Relaxed structures: amorphous Ga40Sn33In27 oxide

A learned potential made each cell by melting and quenching, and DFT then relaxed it at 0 K.

A cell of the glass, with its volume free (Ga14In10O60Sn12), relaxed in r2SCAN+rVV10:
96
Lattice="10.6533 0 0 0 10.6533 0 0 0 10.6533" pbc="T T T"
O 4.659 3.547 0.059
O 3.215 7.713 0.197
O 6.078 0.945 0.274
Ga 7.465 8.721 0.335
O 3.688 10.586 0.454
O 9.196 8.03 0.632
In 7.87 1.688 0.925
In 1.181 3.883 1.031
O 1.774 1.8 1.249
O 5.781 8.428 1.209
Ga 5.723 4.501 1.332
O 1.213 9.33 1.325
O 7.947 10.172 1.268
O 7.354 3.585 1.56
Sn 9.908 9.847 1.608
In 8.557 5.308 1.662
Sn 2.262 7.646 1.948
In 5.231 10.553 1.882
O 9.672 1.184 1.977
O 1.197 5.972 1.987
O 10.15 3.977 2.317
O 6.649 5.944 2.298
O 3.92 6.501 2.606
O 4.941 3.777 2.911
Ga 2.141 1.862 3.075
O 2.09 3.75 3.12
Sn 5.683 7.46 3.114
O 6.591 0.988 3.196
O 9.409 6.356 3.213
O 3.79 1.093 3.467
In 9.558 2.354 3.593
O 9.965 9.252 3.551
O 7.372 8.459 3.72
O 5.019 9.339 3.667
Sn 0.364 5.279 3.792
O 2.119 8.474 3.754
Sn 3.647 4.931 3.958
O 0.792 1.262 4.234
Sn 5.454 2.31 4.28
Ga 8.989 7.733 4.39
In 3.283 10.004 4.725
O 2.068 5.805 4.808
Sn 7.093 10.179 4.819
O 5.291 6.238 4.853
O 8.729 0.963 4.951
O 10.1 3.843 4.961
Sn 10.361 10.397 5.223
O 4.078 3.451 5.312
O 6.876 3.435 5.357
O 10.565 7.008 5.395
Ga 1.762 7.567 5.621
Ga 6.698 5.211 5.721
O 8.061 6.425 5.721
O 5.953 0.914 5.758
O 3.522 8.274 5.901
O 8.768 9.208 5.874
O 1.245 9.424 6.045
O 3.141 0.7 6.33
Ga 10.562 2.85 6.459
O 6.342 8.861 6.51
Sn 4.992 7.443 6.8
O 1.459 3.63 6.897
Ga 9.495 6.589 6.872
O 0.238 0.934 7.011
In 3.272 2.671 7.103
In 7.031 2.112 7.215
O 5.828 5.724 7.333
O 1.812 6.845 7.423
O 9.084 2.725 7.502
Ga 1.897 10.649 7.475
Ga 7.702 9.049 7.81
O 10.023 5.169 7.878
O 7.851 0.23 8.082
O 5.085 2.442 8.126
O 9.171 7.849 8.226
O 3.407 4.589 8.306
Sn 1.421 5.082 8.356
O 7.139 3.856 8.58
O 4.196 7.71 8.599
In 9.625 1.034 8.783
O 1.805 9.51 8.922
O 2.475 1.332 8.96
Sn 5.293 4.509 8.975
Ga 8.931 4.05 9.086
Ga 2.34 7.772 9.067
O 6.704 8.439 9.371
O 0.827 3.809 9.734
O 0.973 6.667 9.808
Ga 9.83 7.05 9.827
In 4.41 1.598 9.965
O 9.089 2.51 10.124
O 8.935 5.502 10.307
Ga 5.039 7.592 10.269
O 10.436 10.606 10.318
O 5.663 5.848 10.449
Sn 1.781 0.149 10.594

A cell of the glass, with its volume free (Ga16In10O63Sn12), relaxed in r2SCAN+rVV10:
101
Lattice="10.754 0 0 0 10.754 0 0 0 10.754" pbc="T T T"
O 10.412 6.853 0.181
Sn 5.299 0.26 0.53
Ga 4.471 4.322 0.562
O 9.389 10.221 0.552
Sn 10.733 8.696 0.725
O 4.98 8.921 0.821
O 10.48 4.391 0.898
Sn 8.947 5.76 1.037
O 4.637 6.097 1.054
O 7.742 7.491 1.087
O 1.529 1.895 1.177
Ga 3.121 9.223 1.198
O 6.864 1.191 1.348
Ga 10.571 2.656 1.476
O 1.427 9.865 1.52
Ga 8.586 0.391 1.987
O 7.532 4.818 2.1
In 5.792 7.462 2.147
O 4.078 0.191 2.204
O 4.649 3.433 2.246
In 6.735 2.892 2.426
O 8.938 2.288 2.469
O 10.278 8.412 2.626
In 2.777 1.829 2.887
O 3.453 8.343 2.923
O 7.646 10.006 3.029
O 9.866 5.717 3.086
O 10.198 0.345 3.199
Ga 0.792 9.935 3.221
O 0.679 2.785 3.428
O 2.284 5.248 3.452
Ga 8.261 4.883 3.849
O 5.493 6.136 3.761
Ga 4.189 9.75 4.017
O 2.382 0.04 4.111
In 4.235 4.556 4.088
O 5.923 8.669 4.237
Ga 9.908 1.796 4.292
Sn 9.87 7.491 4.323
O 6.803 3.751 4.42
Sn 0.606 4.554 4.373
In 2.416 7.177 4.376
O 0.905 8.758 4.645
O 3.59 2.663 4.672
O 8.111 6.506 4.767
O 5.276 0.313 4.91
O 9.434 3.71 4.9
Sn 7.215 10.241 4.916
O 8.168 1.325 5.098
Ga 6.384 7.062 5.065
O 0.474 6.35 5.276
O 9.004 8.951 5.421
O 3.393 8.744 5.647
O 0.35 1.007 5.836
O 3.488 5.975 5.798
Ga 4.4 1.586 5.954
Sn 1.688 10.143 5.96
Sn 7.703 3.027 6.133
O 1.358 3.821 6.175
O 5.695 2.767 6.681
O 6.024 7.186 6.803
O 3.058 0.534 6.906
Ga 4.18 7.431 6.935
O 7.296 10.009 6.944
Sn 0.554 2.393 7.32
O 0.595 9.035 7.264
O 9.308 2.478 7.359
Sn 9.244 9.169 7.407
O 7.783 4.517 7.461
In 2.587 4.94 7.501
O 5.301 0.707 8.214
O 3.315 3.011 8.18
O 4.154 6.082 8.303
O 3.383 8.655 8.283
Ga 3.796 10.454 8.449
O 9.125 0.085 8.467
Ga 7.212 0.363 8.496
In 6.712 5.892 8.517
O 1.405 6.424 8.524
Sn 5.308 2.766 8.732
O 1.081 1.17 8.833
O 0.264 3.862 8.808
O 8.658 7.938 8.816
Ga 1.554 8.243 8.822
O 7.268 2.197 8.987
Sn 8.965 3.419 9.143
O 6.098 7.512 9.531
O 0.463 9.45 9.721
Ga 10.322 0.413 9.827
O 5.627 4.432 9.773
O 8.322 5.094 9.986
In 2.489 2.15 10.103
In 4.171 7.157 10.091
O 6.791 10.188 10.071
Ga 7.499 8.463 10.206
In 1.001 5.328 10.271
O 3.441 10.662 10.259
O 9.716 2.053 10.541
O 4.634 2.16 10.609
O 2.721 4.241 10.653
O 2.326 7.87 10.746

A cell of the glass, with its volume free (Ga14In10O62Sn13), relaxed in r2SCAN+rVV10:
99
Lattice="10.8502 0 0 0 10.8502 0 0 0 10.8502" pbc="T T T"
Sn 3.633 0.892 0.033
O 10.485 10.412 0.041
O 2.564 2.569 0.079
Sn 2.979 8.157 0.101
O 6.852 7.317 0.236
O 10.234 2.412 0.36
O 5.252 3.574 0.647
Sn 10.534 6.235 0.58
In 3.209 4.477 0.692
O 9.062 4.963 0.822
O 2.473 10.223 0.81
O 1.266 7.506 0.945
O 7.819 1.651 0.994
O 7.739 9.477 1.1
O 4.925 0.455 1.579
Ga 9.088 3.331 1.634
Sn 0.69 10.384 1.768
O 9.461 7.44 1.884
O 3.828 8.251 1.924
Ga 8.048 0.129 2.057
Sn 7.43 7.789 2.165
In 5.936 2.288 2.256
O 9.796 0.138 2.562
O 3.404 5.288 2.627
Ga 4.592 9.817 2.647
In 2.314 7.065 2.841
O 1.352 1.061 2.871
O 7.544 3.414 2.921
O 6.715 6.167 3.014
O 0.577 5.988 3.092
O 10.154 3.185 3.167
O 0.92 8.912 3.155
O 4.139 2.592 3.256
O 5.96 8.778 3.33
O 7.143 0.446 3.619
Sn 10.148 7.474 3.793
O 8.409 8.444 3.98
In 10.427 1.386 4.136
Ga 3.672 4.22 4.139
Ga 0.093 4.515 4.148
O 3.565 10.45 4.061
Sn 2.772 1.45 4.215
O 1.81 3.382 4.329
In 5.243 7.011 4.279
Sn 7.476 4.809 4.379
O 9.296 5.644 4.4
O 5.421 4.698 4.686
O 3.263 7.471 4.7
Ga 7.912 10.073 4.782
In 2 9.395 5.024
O 9.651 10.522 5.241
O 0.466 7.894 5.389
O 1.24 0.473 5.595
O 6.63 6.55 5.822
O 3.411 2.228 5.91
O 0.505 4.799 5.94
O 3.284 4.923 5.975
O 10.092 2.343 6.064
Ga 1.952 3.601 6.306
O 7.564 4.009 6.273
O 7.247 9.392 6.369
In 2.725 6.75 6.81
Sn 10.335 0.527 6.927
In 5.544 4.901 6.888
Ga 7.55 7.637 6.93
O 2.6 8.854 6.92
O 8.111 1.016 7.098
O 9.238 6.931 7.078
Ga 10.779 7.984 7.117
Ga 8.639 2.912 7.336
Ga 10.351 5.402 7.352
O 4.869 10.63 7.461
O 4.57 6.629 7.766
In 3.755 1.719 7.858
O 5.155 3.199 7.943
O 0.892 6.59 7.89
O 10.486 9.581 7.915
Sn 6.768 10.631 7.929
O 2.016 3.087 8.063
O 9.86 4.028 8.369
Ga 3.434 9.597 8.369
O 6.967 8.142 8.631
O 10.493 1.34 8.745
O 2.776 0.354 9.09
O 6.443 5.171 9.073
O 7.864 2.52 9.18
O 1.881 8.665 9.384
O 8.029 10.374 9.491
Sn 5.514 6.887 9.567
In 0.684 3.157 9.672
Sn 6.1 3.263 9.713
O 4.503 8.794 9.745
Ga 0.161 9.14 9.683
O 5.266 1.343 9.756
O 9.772 7.747 10.044
Sn 9.07 1.171 10.175
Ga 8.034 8.561 10.228
O 3.858 6.303 10.634
O 1.126 4.917 10.82

A cell of the glass, with its volume free (Ga16In10O63Sn12), relaxed in r2SCAN+rVV10:
101
Lattice="10.8142 0 0 0 10.8142 0 0 0 10.8142" pbc="T T T"
O 3.49 4.981 0.114
O 6.686 0.838 0.164
O 1.275 0.765 0.37
In 2.502 6.901 0.469
O 3.011 9.127 0.579
Ga 4.959 1.244 0.73
O 0.722 5.987 0.83
O 9.882 9.784 0.923
O 8.892 2.21 0.97
Sn 1.121 9.723 1.238
In 8.335 0.245 1.343
O 5.781 3.201 1.395
O 9.183 4.893 1.466
Sn 7.565 6.273 1.454
O 6.878 8.21 1.539
Sn 4.92 8.866 1.522
O 3.464 2.205 1.568
Ga 3.985 3.996 1.609
Ga 1.61 1.85 1.839
O 4.011 7.061 1.917
O 4.9 0.01 2.124
O 1.005 3.594 2.131
Sn 9.812 3.137 2.472
In 10.616 6.587 2.56
O 2.161 0.006 2.733
O 0.94 8.369 2.738
O 10.679 1.228 2.754
O 6.253 5.397 2.857
O 8.673 6.948 3.008
Ga 6.39 3.484 3.18
O 3.458 4.714 3.236
O 8.157 10.488 3.311
Ga 3.891 1.03 3.46
O 5.276 8.526 3.511
O 8.122 3.154 3.604
Sn 4.659 6.362 3.777
In 7.529 8.491 3.764
O 5.259 2.292 4.013
Ga 1.608 4.14 4.045
O 2.308 2.122 4.065
O 1.031 5.998 4.08
Sn 1.002 0.613 4.325
O 10.514 3.668 4.327
In 1.505 7.855 4.873
O 4.026 0.062 5.093
O 3.591 7.471 5.165
O 9.188 8.844 5.228
Sn 8.532 0.071 5.271
O 6.389 7.561 5.391
O 6.592 10.238 5.423
O 5.116 5.263 5.472
Sn 4.928 9.101 5.474
O 1.277 9.833 5.509
O 10.336 0.958 5.624
Sn 8.997 3.457 5.617
In 5.737 1.321 5.87
O 7.802 1.854 5.883
O 2.11 4.146 5.873
O 7.88 4.976 5.897
Ga 3.878 4.167 6.243
Ga 6.681 6.129 6.531
O 4.776 2.77 6.923
O 1.745 7.396 6.927
Ga 8.838 8.477 7.005
O 10.225 3.443 7.188
O 8.577 10.339 7.269
In 0.274 10.457 7.29
Ga 3.543 7.027 7.387
O 4.378 8.768 7.411
O 7.859 7.172 7.708
In 1.329 4.131 7.912
O 3.366 5.115 7.921
O 5.69 0.483 7.967
O 5.491 6.385 8.093
O 10.322 8.648 8.187
O 2.074 10.329 8.544
Ga 4.463 1.876 8.558
O 2.626 2.455 8.554
Ga 1.042 7.61 8.635
Ga 7.409 0.148 8.679
O 10.763 1.06 8.696
Ga 9.71 2.649 8.807
O 0.426 5.89 8.802
O 8.086 1.806 8.921
O 2.962 7.499 9.245
Sn 3.737 9.525 9.28
Ga 1.644 1.191 9.442
Sn 4.815 5.055 9.448
O 8.609 4.243 9.543
In 6.89 7.606 9.5
O 5.4 3.184 9.567
O 7.972 9.458 9.694
O 0.333 3.449 9.816
O 3.985 0.668 10.019
Ga 9.644 8.72 10.208
O 5.302 8.787 10.274
Sn 10.164 5.193 10.363
O 0.71 8.4 10.411
In 7.313 2.937 10.537
O 6.332 5.865 10.649
O 8.884 6.993 10.635

A cell of the glass, with its volume free (Ga14In10O60Sn12), relaxed in r2SCAN+rVV10:
96
Lattice="10.6804 0 0 0 10.6804 0 0 0 10.6804" pbc="T T T"
O 6.976 4.978 0.013
O 2.226 2.314 0.092
O 9.172 3.648 0.148
Ga 6.458 0.594 0.293
O 10.272 0.931 0.27
Sn 0.344 2.915 0.441
O 4.173 4.341 0.512
Ga 3.357 9.709 0.654
Ga 8.602 5.478 0.793
In 6.652 8.533 1.075
Ga 5.577 5.292 1.157
Sn 0.931 6.452 1.25
O 1.763 8.989 1.159
O 5.622 1.756 1.449
In 3.678 2.632 1.545
O 7.712 10.443 1.454
O 5.29 7.028 1.587
O 8.111 7.229 1.607
O 0.674 4.515 1.679
Ga 9.329 0.634 1.873
O 4.798 9.595 1.882
O 0.472 2.143 2.499
O 8.573 2.253 2.534
O 2.516 6.493 2.533
O 3.149 0.865 2.573
Ga 6.784 2.599 2.611
O 8.874 5.099 2.685
O 0.006 7.51 2.731
O 6.069 4.3 2.75
Ga 1.079 9.077 2.84
In 4.062 7.851 3.132
O 10.384 10.33 3.084
Sn 10.061 3.635 3.322
O 3.241 3.525 3.386
Sn 8.823 7.008 3.513
Sn 4.794 0.248 3.596
Ga 2.598 5.195 3.866
O 2.467 9.14 4.047
O 6.237 1.607 4.081
In 1.986 1.967 4.117
O 0.854 4.513 4.338
O 4.431 6.185 4.341
O 8.465 8.847 4.268
O 5.272 9.171 4.41
Ga 5.939 5.045 4.468
O 7.081 6.663 4.532
Sn 9.793 10.172 5.024
O 9.649 2.645 5.055
O 3.698 0.921 5.173
O 9.588 6.219 5.284
O 0.709 0.737 5.507
O 7.338 4.313 5.508
O 2.251 6.204 5.532
In 7.642 2.274 5.709
In 6.819 8.654 5.709
O 8.169 0.182 5.897
O 4.65 4.277 5.906
Ga 0.551 5.613 5.883
O 2.124 2.795 6.146
O 0.275 8.958 6.115
In 2.308 9.901 6.054
Sn 4.08 6.23 6.428
Sn 7.903 5.984 6.525
Sn 4.153 2.418 6.598
Sn 0.18 2.44 6.817
O 5.957 6.787 6.852
O 6.07 1.968 7.058
O 0.023 4.4 7.136
O 8.371 7.872 7.074
O 3.37 8.341 7.161
O 6.075 9.796 7.3
O 3.335 0.32 7.647
O 8.922 2.215 7.662
Ga 10.048 8.441 7.698
O 0.418 6.828 7.892
In 7.58 0.398 7.995
O 3.284 5.925 8.196
O 8.471 5.215 8.314
O 0.884 1.364 8.489
O 3.681 2.884 8.506
Sn 4.616 9.682 8.577
O 9.21 9.92 8.6
Ga 10.339 5.346 8.849
Sn 2.207 7.582 8.784
O 0.953 9.169 8.895
Ga 2.701 1.43 9.119
In 7.823 3.455 9.24
Ga 10.659 0.003 9.395
O 0.827 4.048 9.501
O 7.094 1.606 9.633
In 2.877 4.482 9.603
O 3.703 8.47 9.867
O 6.205 9.677 10.021
O 3.894 0.373 10.166
O 2.084 6.377 10.365
O 10.018 6.312 10.549

A cell of the glass, with its volume free (Ga14In10O60Sn12), relaxed in r2SCAN+rVV10:
96
Lattice="10.5643 0 0 0 10.5643 0 0 0 10.5643" pbc="T T T"
O 10.431 1.34 0.032
Ga 6.021 2.985 0.214
O 6.633 4.743 0.296
O 2.861 8.434 0.32
O 7.383 9.368 0.584
Sn 0.029 4.79 0.79
In 4.482 6.901 0.911
O 4.702 0.147 1.15
O 4.325 3.149 1.125
O 10.107 8.708 1.134
Ga 7.137 0.454 1.337
Ga 3.434 1.492 1.347
O 1.1 6.43 1.277
Sn 8.378 7.786 1.444
O 9.027 5.731 1.692
O 3.403 5.407 1.965
In 0.136 1.17 2.067
O 6.853 2.899 2.157
O 0.06 3.391 2.188
O 6.634 6.875 2.189
O 8.697 0.708 2.27
Sn 7.31 4.868 2.397
O 2.142 1.271 2.607
O 3.983 7.907 2.753
Ga 4.199 3.915 2.885
Sn 2.26 6.583 3.094
O 6.517 0.016 3.185
In 4.444 9.96 3.332
O 4.442 1.995 3.527
O 5.605 4.933 3.512
O 8.689 8.201 3.451
O 10.535 10.424 3.748
O 1.257 8.18 3.757
O 0.51 5.714 3.942
O 2.72 3.915 4.046
Ga 10.427 3.96 3.994
Sn 8.54 10.21 4.014
In 6.49 2.007 4.097
O 8.548 4.39 4.086
In 5.393 6.981 4.193
Ga 10.192 7.355 4.176
Ga 2.664 2.01 4.465
O 0.683 2.454 4.796
O 2.917 0.127 4.86
O 3.365 6.338 4.9
Ga 1.251 9.791 4.904
O 8.394 1.443 4.986
O 4.982 8.866 5.071
O 7.073 6.386 5.396
O 6.308 3.434 5.557
O 7.611 9.51 5.731
Ga 3.094 4.522 5.818
O 9.818 7.689 5.934
Sn 7.852 4.575 6.063
Sn 9.988 1.796 6.298
O 3.343 2.699 6.278
O 0.094 10.518 6.32
O 5.621 1.029 6.435
O 9.697 3.811 6.445
Ga 2.562 7.126 6.44
O 1.802 8.74 6.367
Sn 7.92 7.684 6.641
O 1.754 5.474 6.745
In 4.064 9.912 6.661
O 4.491 4.913 7.086
Ga 7.113 0.102 7.171
Sn 5.216 2.926 7.203
O 8.787 5.903 7.53
O 3.842 7.812 7.562
In 0.032 8.86 7.63
O 8.398 1.354 7.701
O 7.058 3.94 7.935
In 0.174 5.112 8.008
O 6.541 6.865 8.084
O 8.444 8.965 8.122
O 0.323 2.094 8.164
O 3.146 0.197 8.337
Ga 4.744 6.41 8.266
O 5.982 9.848 8.408
O 0.473 7.099 8.835
Ga 1.457 0.903 9.144
O 4.913 2.774 9.183
Sn 7.615 5.422 9.212
O 0.799 9.748 9.325
Sn 9.093 2.083 9.424
Ga 7.035 8.577 9.428
O 9.214 4.138 9.788
O 1.214 4.449 9.769
O 4.08 5.651 9.787
In 4.174 9.709 9.806
In 3.185 3.812 9.906
O 5.35 8.002 10.041
O 8.156 7.107 10.115
O 7.289 1.645 10.392
O 2.473 1.85 10.366
Sn 0.97 8.082 10.527
